Relaxed structures: P41212 SiO2(001) on R-3m Ge4As2Te7(0001)

3 cells of SiO2(001) on 5 of Ge4As2Te7(0001), with [110] along [10-10]; the film is strained by +2.4% and −1.5% in the plane and −0.4% along its normal. The learned potential PET-MAD placed the film on the substrate, for up to three pairs of terminations. DFT then relaxed up to 6 Å on each side of the interface, with the rest of the substrate held and the rest of the film rigid, and the same atoms of each slab alone.

The interface (10 As, 20 Ge, 66 O, 33 Si and 35 Te atoms), relaxed in r2SCAN+rVV10:
164
Lattice="0 7.1746 0 -10.3557 -3.5873 0 0 0 56" pbc="T T F"
Te -10.354 -3.586 7.45
Te -8.283 0.001 7.45
Te -4.141 0.001 7.45
Te -6.212 3.588 7.45
Te -2.07 3.588 7.45
As -6.213 -1.196 8.986
As -8.284 2.392 8.986
As -4.141 2.392 8.986
As 0.001 2.392 8.986
As -2.07 5.979 8.986
Te -8.28 -2.39 10.822
Te -10.351 1.198 10.822
Te -6.209 1.198 10.822
Te -2.067 1.198 10.822
Te -4.138 4.785 10.822
Ge -8.285 0 12.487
Ge -4.142 0 12.487
Ge 0 0 12.487
Ge -6.213 3.587 12.487
Ge -2.071 3.587 12.487
Te -6.213 -1.196 14.282
Te -8.285 2.392 14.282
Te -4.142 2.392 14.282
Te 0 2.392 14.282
Te -2.071 5.979 14.282
Ge -8.285 -2.391 15.995
Ge -6.213 1.196 15.995
Ge -2.071 1.196 15.995
Ge -4.142 4.783 15.995
Ge 0 4.783 15.995
Te -8.285 0 17.756
Te -4.142 0 17.756
Te 0 0 17.756
Te -6.213 3.587 17.756
Te -2.071 3.587 17.756
Ge -6.213 -1.196 19.516
Ge -8.285 2.392 19.516
Ge -4.142 2.392 19.516
Ge 0 2.392 19.516
Ge -2.071 5.979 19.516
Te -8.285 -2.391 21.229
Te -6.213 1.196 21.229
Te -2.071 1.196 21.229
Te -4.142 4.783 21.229
Te 0 4.783 21.229
Ge -8.285 0 23.025
Ge -4.142 0 23.025
Ge 0 0 23.025
Ge -6.213 3.587 23.025
Ge -2.071 3.587 23.025
Te -8.252 2.456 24.639
Te -4.149 2.418 24.694
Te -0.026 2.437 24.676
Te -6.242 -1.228 24.753
Te -2.073 5.936 24.764
As -7.955 -2.572 26.407
As -0.197 4.509 26.375
As -4.105 4.727 26.577
As -6.258 1.195 26.762
As -2.227 1.103 26.908
Te -6.202 3.575 28.129
Te -2.072 3.608 28.116
Te -8.19 -0.087 28.195
Te -4.296 0.055 28.225
Te -0.46 -0.125 28.539
O -3.909 3.746 29.44
O -6.132 1.512 30.327
Si -7.415 0.737 30.694
Si -1.667 -0.316 30.795
Si -3.862 4.443 30.865
O -2.728 5.65 30.924
O -2.242 1.174 31.078
O -8.79 1.518 31.081
O -5.281 5.15 31.191
O -7.372 -0.556 31.681
O -0.437 6.611 31.809
O -3.572 3.335 32.013
Si -6.359 -1.65 32.323
Si -9.776 1.869 32.313
Si -2.946 1.9 32.367
O -0.299 4.169 32.731
O -7.232 4.24 32.768
O -3.98 0.789 32.9
O -5.602 -1.098 33.646
O -1.898 2.218 33.555
O -8.948 2.422 33.58
Si -7.689 3.337 34.027
Si -0.775 3.284 33.998
Si -4.314 -0.234 34.101
O -9.903 -1.218 34.478
O -6.495 2.339 34.474
O -3.082 5.965 34.492
O -1.252 4.251 35.21
O -8.104 4.257 35.288
O -4.657 0.646 35.402
Si -9.049 -1.684 35.745
Si -5.597 1.903 35.745
Si -2.145 5.491 35.745
O -8.138 -0.432 36.197
O -4.686 3.156 36.197
O -1.234 6.743 36.197
O -9.947 -2.148 37.003
O -6.495 1.44 37.003
O -3.043 5.027 37.003
Si -7.723 0.495 37.451
Si -0.819 0.495 37.451
Si -4.271 4.082 37.451
O -8.94 1.457 37.895
O -2.036 1.457 37.895
O -5.488 5.044 37.895
O -7.314 -0.434 38.706
O -3.862 3.154 38.706
O -0.41 6.741 38.706
Si -6.384 -1.673 39.157
Si -9.836 1.915 39.157
Si -2.932 1.915 39.157
O -3.843 0.664 39.612
O -7.295 4.252 39.612
O -0.391 4.252 39.612
O -5.487 -1.207 40.416
O -8.939 2.381 40.416
O -2.035 2.381 40.416
Si -4.258 -0.264 40.865
Si -7.71 3.323 40.865
Si -0.806 3.323 40.865
O -9.947 -1.229 41.307
O -6.495 2.359 41.307
O -3.043 5.946 41.307
O -4.665 0.664 42.121
O -8.116 4.252 42.121
O -1.213 4.252 42.121
Si -9.049 -1.684 42.569
Si -5.597 1.903 42.569
Si -2.145 5.491 42.569
O -8.138 -0.432 43.022
O -4.686 3.156 43.022
O -1.234 6.743 43.022
O -9.945 -2.145 43.831
O -6.493 1.442 43.831
O -3.041 5.03 43.831
Si -7.717 0.488 44.277
Si -0.813 0.488 44.277
Si -4.265 4.076 44.277
O -8.941 1.425 44.745
O -2.037 1.425 44.745
O -5.489 5.012 44.745
O -7.287 -0.435 45.529
O -3.835 3.152 45.529
O -0.383 6.74 45.529
Si -6.367 -1.677 46.003
Si -9.819 1.911 46.003
Si -2.915 1.911 46.003
O -3.809 0.657 46.491
O -7.261 4.244 46.491
O -0.357 4.244 46.491
O -5.465 -1.138 47.235
O -8.917 2.449 47.235
O -2.013 2.449 47.235
Si -4.974 0.357 47.564
Si -8.426 3.945 47.564
Si -1.522 3.945 47.564
O -9.01 -2.225 48.526
O -5.558 1.363 48.526
O -2.106 4.95 48.526

The strained slab of P41212 SiO2(001) alone (66 O and 33 Si atoms), relaxed in r2SCAN+rVV10:
99
Lattice="0 7.1746 0 -10.3557 -3.5873 0 0 0 33.6" pbc="T T F"
O -3.509 4.034 7.168
Si -3.916 4.411 8.577
O -5.866 1.558 8.723
O -5.374 5.071 8.981
Si -7.153 0.876 9.121
O -2.168 1.207 9.097
O -8.626 1.526 9.126
Si -1.874 -0.336 9.232
O -2.885 5.693 9.189
O -0.361 6.566 9.582
O -7.34 -0.575 9.772
O -3.725 3.329 9.832
Si -6.285 -1.746 10.223
Si -9.72 1.871 10.257
Si -3.015 2.006 10.285
O -7.2 4.195 10.729
O -0.257 4.206 10.71
O -3.913 0.796 10.872
O -5.484 -1.196 11.53
O -1.969 2.359 11.477
O -8.999 2.498 11.552
Si -4.288 -0.248 12.034
Si -0.777 3.314 11.96
Si -7.689 3.35 11.998
O -9.946 -1.246 12.448
O -3.037 5.982 12.443
O -6.532 2.312 12.451
O -1.225 4.263 13.194
O -4.696 0.621 13.33
O -8.085 4.273 13.26
Si -9.054 -1.69 13.708
Si -5.602 1.897 13.708
Si -2.15 5.485 13.708
O -8.143 -0.438 14.16
O -4.691 3.15 14.16
O -1.24 6.737 14.16
O -9.952 -2.154 14.966
O -6.5 1.434 14.966
O -3.048 5.021 14.966
Si -7.728 0.489 15.414
Si -0.824 0.489 15.414
Si -4.276 4.076 15.414
O -8.945 1.451 15.858
O -2.041 1.451 15.858
O -5.493 5.038 15.858
O -7.319 -0.44 16.669
O -3.867 3.148 16.669
O -0.416 6.735 16.669
Si -6.389 -1.679 17.12
Si -9.841 1.909 17.12
Si -2.937 1.909 17.12
O -3.848 0.658 17.575
O -7.3 4.246 17.575
O -0.397 4.246 17.575
O -5.492 -1.212 18.379
O -8.944 2.375 18.379
O -2.041 2.375 18.379
Si -4.263 -0.27 18.828
Si -7.715 3.317 18.828
Si -0.811 3.317 18.828
O -9.952 -1.235 19.27
O -6.5 2.353 19.27
O -3.048 5.94 19.27
O -4.67 0.658 20.084
O -8.121 4.245 20.084
O -1.218 4.245 20.084
Si -9.054 -1.69 20.532
Si -5.602 1.897 20.532
Si -2.15 5.485 20.532
O -8.143 -0.438 20.985
O -4.691 3.15 20.985
O -1.24 6.737 20.985
O -9.95 -2.151 21.794
O -6.498 1.436 21.794
O -3.047 5.024 21.794
Si -7.722 0.482 22.24
Si -0.818 0.482 22.24
Si -4.27 4.07 22.24
O -8.946 1.419 22.708
O -2.042 1.419 22.708
O -5.494 5.006 22.708
O -7.292 -0.441 23.491
O -3.84 3.146 23.491
O -0.388 6.734 23.491
Si -6.372 -1.683 23.966
Si -9.824 1.905 23.966
Si -2.92 1.905 23.966
O -3.814 0.651 24.454
O -7.266 4.238 24.454
O -0.362 4.238 24.454
O -5.47 -1.144 25.198
O -8.922 2.443 25.198
O -2.018 2.443 25.198
Si -4.979 0.351 25.527
Si -8.431 3.939 25.527
Si -1.528 3.939 25.527
O -9.015 -2.231 26.489
O -5.563 1.357 26.489
O -2.111 4.944 26.489

The interface (10 As, 20 Ge, 66 O, 33 Si and 35 Te atoms), relaxed in r2SCAN+rVV10:
164
Lattice="0 7.1746 0 -10.3557 -3.5873 0 0 0 53.76" pbc="T T F"
Te -10.354 -3.586 6.752
Te -8.283 0.001 6.752
Te -4.141 0.001 6.752
Te -6.212 3.588 6.752
Te -2.07 3.588 6.752
As -6.213 -1.196 8.289
As -8.284 2.392 8.289
As -4.141 2.392 8.289
As 0.001 2.392 8.289
As -2.07 5.979 8.289
Te -8.28 -2.39 10.125
Te -10.351 1.198 10.125
Te -6.209 1.198 10.125
Te -2.067 1.198 10.125
Te -4.138 4.785 10.125
Ge -8.285 0 11.789
Ge -4.142 0 11.789
Ge 0 0 11.789
Ge -6.213 3.587 11.789
Ge -2.071 3.587 11.789
Te -6.213 -1.196 13.585
Te -8.285 2.392 13.585
Te -4.142 2.392 13.585
Te 0 2.392 13.585
Te -2.071 5.979 13.585
Ge -8.285 -2.391 15.298
Ge -6.213 1.196 15.298
Ge -2.071 1.196 15.298
Ge -4.142 4.783 15.298
Ge 0 4.783 15.298
Te -8.285 0 17.058
Te -4.142 0 17.058
Te 0 0 17.058
Te -6.213 3.587 17.058
Te -2.071 3.587 17.058
Ge -6.213 -1.196 18.819
Ge -8.285 2.392 18.819
Ge -4.142 2.392 18.819
Ge 0 2.392 18.819
Ge -2.071 5.979 18.819
Te -8.285 -2.391 20.532
Te -6.213 1.196 20.532
Te -2.071 1.196 20.532
Te -4.142 4.783 20.532
Te 0 4.783 20.532
Ge -8.285 0 22.327
Ge -4.142 0 22.327
Ge 0 0 22.327
Ge -6.213 3.587 22.327
Ge -2.071 3.587 22.327
Te -8.247 2.402 23.908
Te -4.164 2.317 23.97
Te -2.113 5.941 23.992
Te -10.33 -1.2 24.074
Te -6.234 -1.238 24.06
As -8.268 -1.89 25.728
As -0.321 4.933 25.804
As -2.162 1.222 25.944
As -5.971 1.355 26.09
As -4.194 4.835 26.055
Te -0.234 -0.05 27.43
Te -8.333 0.245 27.412
Te -2.001 3.564 27.395
Te -4.097 -0.023 27.525
Te -6.127 3.66 27.66
O -3.389 2.041 28.839
O -6.404 -1.755 29.244
Si -4.593 2.737 29.571
Si -7.724 -1.011 29.651
O -9.889 1.437 29.683
Si -0.7 6.024 29.813
O -9.037 -1.897 30.001
O -2.23 5.474 29.974
O -5.644 1.679 30.17
O -4.222 3.87 30.649
O -7.59 0.083 30.83
O -0.66 0.166 30.759
Si -10.034 -2.233 31.239
Si -3.198 5.001 31.189
Si -6.67 1.294 31.352
O -4.078 -0.926 31.703
O -7.54 2.591 31.73
O -0.57 2.622 31.666
O -2.319 4.415 32.416
O -9.203 -2.718 32.537
O -5.835 0.814 32.647
Si -1.061 3.523 32.911
Si -4.526 -0.067 32.991
Si -7.967 3.523 32.974
O -10.238 0.93 33.405
O -3.329 0.926 33.409
O -6.756 4.506 33.395
O -4.87 -1.03 34.236
O -8.364 2.594 34.232
O -1.479 2.588 34.166
Si -9.31 1.358 34.659
Si -2.406 1.358 34.659
Si -5.858 4.945 34.659
O -8.399 0.106 35.112
O -1.495 0.106 35.112
O -4.947 3.693 35.112
O -6.755 -1.766 35.917
O -10.207 1.822 35.917
O -3.304 1.822 35.917
Si -7.983 -0.821 36.365
Si -4.531 2.767 36.365
Si -1.079 6.354 36.365
O -9.2 -1.782 36.81
O -5.748 1.805 36.81
O -2.296 5.392 36.81
O -7.575 0.108 37.621
O -0.671 0.108 37.621
O -4.123 3.695 37.621
Si -10.096 -2.241 38.072
Si -6.644 1.347 38.072
Si -3.192 4.934 38.072
O -4.104 -0.99 38.527
O -7.556 2.597 38.527
O -0.652 2.597 38.527
O -9.2 -2.707 39.331
O -5.748 0.881 39.331
O -2.296 4.468 39.331
Si -4.519 -0.062 39.779
Si -7.971 3.526 39.779
Si -1.067 3.526 39.779
O -10.207 0.903 40.222
O -3.303 0.903 40.222
O -6.755 4.49 40.222
O -4.925 -0.99 41.036
O -8.377 2.597 41.036
O -1.473 2.597 41.036
Si -9.31 1.358 41.484
Si -2.406 1.358 41.484
Si -5.858 4.945 41.484
O -8.399 0.106 41.936
O -1.495 0.106 41.936
O -4.947 3.693 41.936
O -6.766 -1.784 42.744
O -10.218 1.804 42.744
O -3.314 1.804 42.744
Si -7.984 -0.82 43.189
Si -4.532 2.768 43.189
Si -1.08 6.355 43.189
O -9.226 -1.754 43.626
O -5.774 1.834 43.626
O -2.322 5.421 43.626
O -7.542 0.082 44.451
O -0.638 0.082 44.451
O -4.09 3.67 44.451
Si -10.088 -2.256 44.902
Si -6.636 1.331 44.902
Si -3.184 4.919 44.902
O -4.153 -1.055 45.384
O -7.605 2.533 45.384
O -0.702 2.533 45.384
O -9.081 -2.663 46.101
O -5.629 0.924 46.101
O -2.177 4.511 46.101
Si -4.174 0.28 46.277
Si -7.625 3.867 46.277
Si -0.722 3.867 46.277
O -9.905 0.898 47.006
O -3.002 0.898 47.006
O -6.454 4.486 47.006

The strained slab of P41212 SiO2(001) alone (66 O and 33 Si atoms), relaxed in r2SCAN+rVV10:
99
Lattice="0 7.1746 0 -10.3557 -3.5873 0 0 0 32" pbc="T T F"
O -4.682 3.93 6.589
Si -5.186 3.611 7.982
O -9.655 1.698 8.055
O -5.853 2.147 8.375
O -6.446 4.732 8.473
Si -0.601 5.901 8.52
O -9.058 -1.809 8.576
Si -7.54 -1.382 8.627
O -2.033 5.223 8.619
O -7.314 0.102 9.022
O -0.736 0.204 9.159
O -4.183 3.785 9.3
Si -6.577 1.459 9.598
Si -10.114 -2.245 9.748
Si -3.157 4.901 9.755
O -3.938 -0.913 10.145
O -0.623 2.61 10.205
O -7.639 2.479 10.263
O -5.687 0.902 10.834
O -9.247 -2.782 11.002
O -2.35 4.403 11.078
Si -4.497 -0.039 11.369
Si -7.994 3.471 11.47
Si -1.077 3.509 11.473
O -10.223 0.923 11.874
O -3.327 0.942 11.893
O -6.798 4.476 11.887
O -4.983 -0.987 12.602
O -1.43 2.567 12.731
O -8.389 2.61 12.768
Si -9.326 1.36 13.146
Si -2.422 1.36 13.146
Si -5.874 4.947 13.146
O -8.415 0.108 13.598
O -1.512 0.108 13.598
O -4.963 3.695 13.598
O -6.772 -1.764 14.404
O -10.224 1.824 14.404
O -3.32 1.824 14.404
Si -8 -0.819 14.852
Si -4.548 2.769 14.852
Si -1.096 6.356 14.852
O -9.217 -1.781 15.296
O -5.765 1.807 15.296
O -2.313 5.394 15.296
O -7.591 0.11 16.107
O -0.688 0.11 16.107
O -4.139 3.697 16.107
Si -10.113 -2.239 16.558
Si -6.661 1.349 16.558
Si -3.209 4.936 16.558
O -4.12 -0.988 17.013
O -7.572 2.599 17.013
O -0.669 2.599 17.013
O -9.216 -2.705 17.817
O -5.764 0.883 17.817
O -2.312 4.47 17.817
Si -4.535 -0.06 18.266
Si -7.987 3.527 18.266
Si -1.083 3.528 18.266
O -10.224 0.905 18.708
O -3.32 0.905 18.708
O -6.772 4.492 18.708
O -4.942 -0.988 19.522
O -8.393 2.599 19.522
O -1.49 2.599 19.522
Si -9.326 1.36 19.97
Si -2.422 1.36 19.97
Si -5.874 4.947 19.97
O -8.415 0.108 20.422
O -1.512 0.108 20.422
O -4.963 3.695 20.422
O -6.782 -1.782 21.231
O -10.234 1.805 21.231
O -3.33 1.805 21.231
Si -8 -0.818 21.675
Si -4.548 2.77 21.675
Si -1.096 6.357 21.675
O -9.242 -1.752 22.112
O -5.79 1.836 22.112
O -2.338 5.423 22.112
O -7.558 0.084 22.938
O -0.654 0.084 22.938
O -4.106 3.671 22.938
Si -10.104 -2.254 23.389
Si -6.652 1.333 23.389
Si -3.2 4.92 23.389
O -4.17 -1.053 23.87
O -7.622 2.535 23.87
O -0.718 2.534 23.87
O -9.097 -2.661 24.588
O -5.646 0.926 24.588
O -2.194 4.513 24.588
Si -4.19 0.282 24.764
Si -7.642 3.869 24.764
Si -0.738 3.869 24.764
O -9.922 0.9 25.492
O -3.018 0.9 25.492
O -6.47 4.487 25.492
